Relaxed surfaces of AuBO3 (P63/mmc)

Miller indices refer to the conventional cell with roughly a = 6.9 Å, c = 8.2 Å. A slab's termination, or an adsorbate's site, needn't be the most stable one. Unless it was free, the lattice is the bulk crystal's, which may come from another functional.

A (11-22) slab (24 Au, 24 B and 72 O atoms), relaxed in r2SCAN+rVV10:
120
Lattice="10.6223 0 0 0 11.7518 0 0 0 24.6609" pbc="T T F"
O 9.674 1.511 7.048
O 8.499 11.201 7.436
O 4.731 4.544 7.452
B 8.598 0.801 7.633
O 3.421 6.522 7.597
O 1.66 8.097 7.626
Au 0.351 0.056 7.691
O 6.956 9.42 7.695
B 3.582 5.194 7.822
O 9.699 7.087 8.078
Au 10.33 3.071 8.21
O 4.429 10.559 8.197
O 7.772 1.49 8.448
Au 5.125 2.93 8.442
B 2.53 7.289 8.417
B 7.783 10.333 8.397
O 2.594 4.463 8.459
Au 0.032 8.728 8.462
Au 5.291 8.845 8.504
O 6.077 7.088 8.697
O 1.131 10.388 8.806
O 0.32 4.798 8.985
O 5.602 1.109 9.097
O 3.528 8.208 9.242
O 8.916 9.535 9.177
B 7.01 0.72 9.408
B 1.733 5.153 9.355
O 1.81 6.553 9.427
O 7.099 11.075 9.406
Au 9.455 5.952 9.634
Au 4.169 11.684 9.756
B 6.425 6.632 10.006
O 1.195 0.628 10.149
O 6.481 5.202 10.08
O 10.012 2.156 10.211
O 4.617 3.733 10.196
O 7.94 7.061 10.24
B 1.281 10.948 10.2
O 2.709 10.615 10.534
O 7.429 1.183 10.773
O 2.01 4.622 10.761
Au 3 2.928 11.042
Au 8.369 2.914 11.003
B 5.76 4.495 11.039
Au 8.39 8.833 10.966
B 0.388 1.38 11.056
O 5.701 7.288 11.052
Au 3.081 8.768 11.081
O 0.44 10.29 11.127
O 9.267 4.68 11.221
O 3.985 1.213 11.304
O 6.596 3.492 11.722
O 3.455 6.924 11.674
O 8.814 10.619 11.703
O 1.314 2.276 11.86
O 10.255 0.675 12.028
O 4.95 5.159 11.982
B 4.906 6.587 11.973
B 10.247 11.001 12.04
Au 1.924 5.841 12.322
Au 7.296 11.717 12.339
B 9.596 5.125 12.62
O 9.587 6.551 12.633
B 4.314 0.712 12.687
O 4.27 11.035 12.679
O 7.906 8.152 12.801
O 2.625 9.367 12.939
O 5.765 1.048 12.987
O 0.406 4.743 12.958
O 5.235 7.089 13.357
O 10.576 10.556 13.44
O 8.78 4.414 13.534
O 3.52 1.412 13.609
Au 6.14 2.892 13.58
B 8.832 7.256 13.604
Au 6.221 8.804 13.619
B 3.46 10.371 13.622
Au 0.83 2.957 13.695
Au 0.851 8.79 13.658
O 1.791 7.059 13.888
O 7.21 10.498 13.9
O 6.511 4.739 14.127
O 1.281 1.185 14.421
B 7.94 5.072 14.461
O 8.026 6.504 14.512
O 9.83 8.032 14.45
O 4.604 9.609 14.465
O 2.739 11.078 14.581
B 2.795 0.756 14.655
Au 5.052 5.808 14.905
Au 10.387 0.076 15.027
O 7.411 0.677 15.234
O 2.121 5.199 15.254
B 2.211 6.596 15.253
B 7.487 11.029 15.306
O 5.692 2.332 15.419
O 0.304 3.66 15.484
O 3.619 6.984 15.564
O 8.9 10.674 15.676
O 8.089 4.513 15.855
O 3.143 1.212 15.964
B 6.691 1.414 16.244
Au 9.189 2.852 16.198
Au 3.929 2.969 16.157
O 1.448 7.366 16.213
Au 4.096 8.806 16.219
O 6.626 10.339 16.202
B 1.437 4.457 16.264
O 4.791 4.683 16.463
Au 9.513 8.947 16.451
O 10.143 1.211 16.583
B 5.638 11.07 16.839
O 7.56 2.221 17.035
O 2.264 3.544 16.966
Au 8.87 5.932 16.97
B 0.623 6.677 17.028
O 5.8 0.646 17.064
O 0.722 5.325 17.225
O 4.49 10.419 17.209
O 10.169 7.387 17.613

A (11-22) slab (24 Au, 24 B and 72 O atoms), relaxed in r2SCAN+rVV10:
120
Lattice="10.6223 0 0 0 11.7518 0 0 0 24.6609" pbc="T T F"
O 9.662 1.513 7.034
O 8.512 11.203 7.439
O 4.729 4.546 7.454
B 8.587 0.812 7.624
O 3.419 6.526 7.601
O 1.66 8.1 7.631
O 6.961 9.422 7.692
Au 0.306 0.078 7.774
B 3.58 5.197 7.824
O 9.686 7.086 8.07
Au 10.318 3.096 8.171
O 4.433 10.563 8.199
O 7.76 1.493 8.442
Au 5.123 2.932 8.443
B 2.531 7.292 8.425
B 7.786 10.329 8.401
O 2.591 4.466 8.458
Au 0.025 8.718 8.462
Au 5.292 8.847 8.503
O 6.081 7.091 8.695
O 1.126 10.378 8.817
O 0.316 4.807 8.974
O 5.597 1.11 9.102
O 3.526 8.215 9.245
O 8.918 9.535 9.184
B 7.007 0.72 9.407
B 1.725 5.156 9.352
O 1.81 6.557 9.432
O 7.1 11.076 9.404
Au 9.452 5.951 9.627
Au 4.167 11.684 9.76
B 6.426 6.632 10.005
O 1.178 0.618 10.132
O 6.476 5.202 10.077
O 10.021 2.171 10.215
O 4.609 3.737 10.194
O 7.935 7.057 10.239
B 1.28 10.93 10.207
O 2.707 10.615 10.542
O 7.436 1.178 10.77
O 2 4.619 10.76
B 0.366 1.381 11.047
Au 2.994 2.927 11.04
Au 8.371 2.912 10.999
B 5.756 4.494 11.035
O 5.698 7.288 11.049
Au 8.388 8.826 10.971
Au 3.081 8.766 11.089
O 0.444 10.282 11.14
O 9.267 4.68 11.213
O 3.981 1.212 11.306
O 6.591 3.486 11.712
O 3.454 6.922 11.677
O 8.816 10.611 11.707
O 1.319 2.257 11.859
O 10.251 0.668 12.027
O 4.949 5.158 11.982
B 4.906 6.586 11.972
B 10.249 10.998 12.051
Au 1.92 5.836 12.322
Au 7.3 11.712 12.338
B 9.594 5.122 12.61
O 9.592 6.544 12.634
B 4.315 0.711 12.689
O 4.271 11.034 12.679
O 7.901 8.133 12.802
O 2.63 9.361 12.949
O 5.767 1.046 12.983
O 0.405 4.735 12.954
O 5.239 7.088 13.355
O 10.576 10.556 13.448
O 8.776 4.407 13.52
O 3.523 1.412 13.612
Au 6.139 2.89 13.572
B 8.854 7.257 13.614
Au 6.226 8.803 13.621
B 3.464 10.37 13.626
Au 0.833 2.95 13.689
Au 0.85 8.788 13.662
O 1.785 7.054 13.891
O 7.221 10.495 13.901
O 6.513 4.74 14.119
O 1.285 1.181 14.422
O 9.822 8.047 14.445
B 7.94 5.054 14.454
O 8.043 6.494 14.529
O 4.611 9.613 14.467
O 2.744 11.078 14.584
B 2.795 0.756 14.656
Au 5.053 5.808 14.901
Au 10.391 0.075 15.034
O 7.41 0.681 15.229
O 2.121 5.2 15.257
B 2.213 6.596 15.254
B 7.495 11.032 15.309
O 5.695 2.339 15.416
O 0.303 3.659 15.477
O 3.623 6.986 15.559
O 8.904 10.683 15.687
O 8.094 4.502 15.844
O 3.14 1.216 15.966
B 6.689 1.416 16.236
Au 9.195 2.843 16.199
Au 3.928 2.971 16.158
O 1.46 7.368 16.219
Au 4.098 8.808 16.218
O 6.63 10.341 16.203
B 1.434 4.453 16.259
O 4.787 4.687 16.462
Au 9.525 8.972 16.489
O 10.156 1.21 16.591
B 5.641 11.073 16.837
Au 8.915 5.954 16.887
O 7.56 2.224 17.029
O 2.259 3.546 16.969
B 0.633 6.688 17.037
O 5.801 0.65 17.06
O 0.709 5.327 17.221
O 4.491 10.422 17.207
O 10.18 7.389 17.627

A (11-22) slab (36 Au, 36 B and 108 O atoms), relaxed in r2SCAN+rVV10 with the first 70 atoms held:
180
Lattice="10.6223 0 0 0 11.7518 0 0 0 29.8813" pbc="T T F"
O 10.224 0.706 11.966
O 4.912 5.17 11.966
B 4.91 6.585 11.97
B 10.221 11.043 11.97
Au 7.266 0 12.33
Au 1.955 5.876 12.33
B 4.311 0.709 12.691
B 9.622 5.167 12.691
O 9.619 6.582 12.694
O 4.308 11.046 12.694
O 7.887 8.179 12.846
O 2.576 9.449 12.846
O 5.752 1.151 12.891
O 0.441 4.724 12.891
O 5.371 7.027 13.349
O 0.06 10.6 13.349
O 3.527 1.412 13.636
Au 0.871 2.938 13.636
Au 6.182 2.938 13.636
O 8.838 4.464 13.636
B 8.838 7.293 13.636
Au 0.871 8.814 13.636
Au 6.182 8.814 13.636
B 3.527 10.334 13.636
O 1.682 7.027 13.922
O 6.994 10.6 13.922
O 1.302 1.151 14.38
O 6.613 4.724 14.38
O 9.789 8.179 14.425
O 4.478 9.449 14.425
B 2.743 0.709 14.58
B 8.054 5.167 14.58
O 8.057 6.582 14.577
O 2.746 11.046 14.577
Au 10.41 0 14.941
Au 5.099 5.876 14.941
O 7.452 0.706 15.305
O 2.141 5.17 15.305
B 2.144 6.585 15.301
B 7.455 11.043 15.301
O 5.72 2.303 15.456
O 0.409 3.573 15.456
O 3.585 7.027 15.501
O 8.896 10.6 15.501
O 3.204 1.151 15.96
O 8.515 4.724 15.96
B 6.671 1.418 16.246
Au 4.015 2.938 16.246
Au 9.327 2.938 16.246
B 1.36 4.458 16.246
O 1.36 7.288 16.246
Au 4.015 8.814 16.246
Au 9.327 8.814 16.246
O 6.671 10.34 16.246
O 10.138 1.151 16.532
O 4.827 4.724 16.532
O 7.622 2.303 17.035
O 2.311 3.573 17.035
O 9.757 7.027 16.991
O 4.446 10.6 16.991
O 5.89 0.706 17.187
O 0.579 5.17 17.187
B 0.576 6.585 17.19
B 5.887 11.043 17.19
Au 2.932 0 17.551
Au 8.243 5.876 17.551
B 10.599 0.709 17.911
B 5.288 5.167 17.911
O 5.285 6.582 17.915
O 10.596 11.046 17.915
O 9.631 1.567 7.01
O 4.73 4.547 7.443
O 8.521 11.239 7.457
B 8.575 0.855 7.621
O 3.416 6.527 7.575
O 1.655 8.108 7.616
Au 0.286 0.11 7.7
O 6.977 9.453 7.696
B 3.578 5.201 7.809
O 9.702 7.075 8.111
Au 10.315 3.137 8.157
O 4.454 10.582 8.183
O 7.742 1.527 8.437
Au 5.132 2.94 8.436
B 2.534 7.301 8.4
B 7.799 10.352 8.42
O 2.594 4.473 8.454
Au 0.021 8.728 8.456
Au 5.309 8.862 8.493
O 6.104 7.107 8.694
O 1.107 10.41 8.742
O 5.599 1.132 9.143
O 0.329 4.804 9.053
O 3.544 8.216 9.216
O 8.913 9.546 9.199
B 7.011 0.749 9.416
B 1.748 5.172 9.366
O 1.826 6.575 9.424
O 7.109 11.103 9.418
Au 9.462 5.964 9.683
Au 4.155 11.693 9.745
B 6.431 6.645 10.008
O 1.156 0.651 10.071
O 6.473 5.213 10.083
B 1.251 10.963 10.133
O 10.014 2.232 10.191
O 4.668 3.684 10.223
O 7.937 7.071 10.271
O 2.673 10.623 10.471
O 7.479 1.208 10.768
O 2.113 4.675 10.761
B 0.351 1.414 10.99
Au 3.016 2.933 11.032
Au 8.383 2.955 11.033
O 5.685 7.297 11.042
Au 3.073 8.793 11.044
Au 8.374 8.843 10.998
O 0.381 10.321 11.041
B 5.761 4.508 11.051
O 3.893 1.176 11.309
O 9.218 4.732 11.288
O 1.323 2.273 11.808
O 6.646 3.584 11.802
O 3.473 7.002 11.765
O 8.786 10.61 11.782
O 1.413 1.126 18.117
O 6.723 4.734 18.1
O 3.564 8.149 18.073
O 8.863 9.46 18.079
O 0.994 7.052 18.572
O 6.291 10.608 18.593
O 9.824 1.421 18.839
Au 1.813 2.917 18.838
O 4.505 4.446 18.84
Au 1.871 8.809 18.849
Au 7.126 8.831 18.849
B 9.748 10.384 18.831
Au 7.135 2.968 18.884
B 4.536 7.29 18.892
O 8.03 7.084 19.114
O 2.774 10.551 19.12
O 2.213 4.747 19.411
O 7.572 1.195 19.611
B 3.636 5.087 19.749
O 5.495 8.108 19.69
O 0.219 9.56 19.659
O 3.731 6.527 19.81
O 9.035 11.089 19.798
B 9.078 0.769 19.874
Au 0.732 5.817 20.137
Au 6.047 0.088 20.199
O 3.06 0.699 20.457
O 8.399 5.227 20.463
B 8.498 6.625 20.465
B 3.139 11.048 20.515
O 1.342 2.34 20.665
O 6.596 3.67 20.683
O 9.91 7.007 20.738
O 4.557 10.68 20.829
O 3.779 4.535 21.14
O 9.405 1.231 21.187
Au 4.865 2.853 21.425
Au 10.2 2.986 21.388
O 7.767 7.403 21.444
Au 10.377 8.816 21.445
O 2.293 10.349 21.427
B 2.353 1.425 21.481
B 7.71 4.476 21.461
O 0.433 4.706 21.698
Au 5.193 9.013 21.724
O 5.807 1.199 21.77
B 1.309 11.077 22.073
O 8.531 3.577 22.185
Au 4.6 5.986 22.181
O 1.471 0.651 22.307
O 3.232 2.232 22.265
B 6.934 6.731 22.26
O 6.988 5.363 22.425
O 0.157 10.423 22.438
O 5.878 7.443 22.872
